Relaxed structures: Cu(111) on TaN-ended TaN(11−21) (ε-TaN structure)

The metal film is strained to fit the substrate, and the learned potential PET-MAD placed it. DFT then relaxed the substrate's upper half and the film's two nearest planes, with the rest of the film rigid.

The substrate's slab alone (30 N and 30 Ta atoms), relaxed in r2SCAN+rVV10:
60
Lattice="5.1009 5.886 0 -6.792 5.886 0 0 0 28.2004" pbc="T T F"
N -1.729 2.735 5.5
N -2.574 8.621 5.5
N 1.261 1.68 6.33
Ta -1.768 4.463 6.257
N 0.416 7.566 6.33
Ta -2.614 10.348 6.257
N -3.124 5.948 6.574
N 2.823 5.948 6.574
Ta -0.738 1.657 6.729
Ta -1.584 7.543 6.729
Ta -5.154 5.702 6.825
Ta 0.792 5.702 6.825
Ta 2.24 2.652 7.735
Ta 1.394 8.538 7.735
N -0.888 5.81 8.11
N -1.734 11.696 8.11
N -1.929 1.968 8.535
N -4.562 4.321 8.486
N 1.384 4.321 8.486
N -2.775 7.854 8.535
Ta -0.678 3.783 8.735
Ta -2.943 5.747 8.731
Ta 3.004 5.747 8.731
Ta -1.524 9.669 8.735
Ta 0.846 0.976 9.685
Ta 0 6.862 9.685
N -2.31 4.203 10.106
N 3.637 4.203 10.106
N -0.016 2.622 10.472
N -4.178 6.236 10.458
N 1.768 6.236 10.458
N -0.861 8.508 10.472
Ta -2.129 2.13 10.663
Ta -4.37 4.081 10.658
Ta 1.576 4.081 10.658
Ta -2.975 8.015 10.663
Ta -1.419 5.215 11.636
Ta -2.264 11.101 11.636
N -4.532 8.482 12.108
N 1.414 8.482 12.108
N 0.375 4.583 12.363
N -2.299 6.901 12.363
N 3.647 6.901 12.363
N -0.471 10.47 12.363
Ta 0.162 2.436 12.616
Ta -4.394 6.386 12.614
Ta 1.552 6.386 12.614
Ta -0.683 8.322 12.616
Ta -2.765 3.661 13.61
Ta -3.61 9.547 13.61
N -6.024 6.765 13.939
N -0.078 6.765 13.939
N -1.01 2.944 14.388
Ta 0.107 4.751 14.377
N -3.729 5.3 14.388
N 2.218 5.3 14.388
Ta -2.1 6.658 14.376
Ta 3.846 6.658 14.376
N -1.855 8.83 14.388
Ta -0.739 10.637 14.377

The strained film alone (48 Cu atoms), relaxed in r2SCAN+rVV10:
48
Lattice="5.1009 5.886 0 -6.792 5.886 0 0 0 28.2004" pbc="T T F"
Cu -0.568 1.9 16.765
Cu 1.132 3.862 16.765
Cu -1.416 4.352 16.765
Cu -3.964 4.843 16.765
Cu 2.833 5.824 16.765
Cu 0.284 6.314 16.765
Cu -2.264 6.805 16.765
Cu -4.812 7.295 16.765
Cu 1.985 8.276 16.765
Cu -0.563 8.767 16.765
Cu -3.112 9.257 16.765
Cu -1.411 11.219 16.765
Cu 0.847 2.391 18.757
Cu -1.701 2.882 18.757
Cu 2.548 4.353 18.757
Cu -0.001 4.844 18.757
Cu -2.549 5.334 18.757
Cu -5.097 5.825 18.757
Cu 4.248 6.315 18.757
Cu 1.7 6.806 18.757
Cu -0.848 7.296 18.757
Cu -3.397 7.787 18.757
Cu 0.852 9.258 18.757
Cu -1.696 9.749 18.757
Cu 0.564 0.923 20.767
Cu 2.265 2.885 20.767
Cu -0.284 3.375 20.767
Cu -2.832 3.866 20.767
Cu 3.965 4.847 20.767
Cu 1.417 5.337 20.767
Cu -1.132 5.828 20.767
Cu -3.68 6.318 20.767
Cu 3.117 7.299 20.767
Cu 0.569 7.79 20.767
Cu -1.979 8.28 20.767
Cu -0.279 10.242 20.767
Cu -0.568 1.904 22.823
Cu 1.133 3.866 22.823
Cu -1.416 4.356 22.823
Cu -3.964 4.847 22.823
Cu 2.833 5.828 22.823
Cu 0.285 6.318 22.823
Cu -2.264 6.809 22.823
Cu -4.812 7.299 22.823
Cu 1.985 8.28 22.823
Cu -0.563 8.771 22.823
Cu -3.111 9.261 22.823
Cu -1.411 11.223 22.823
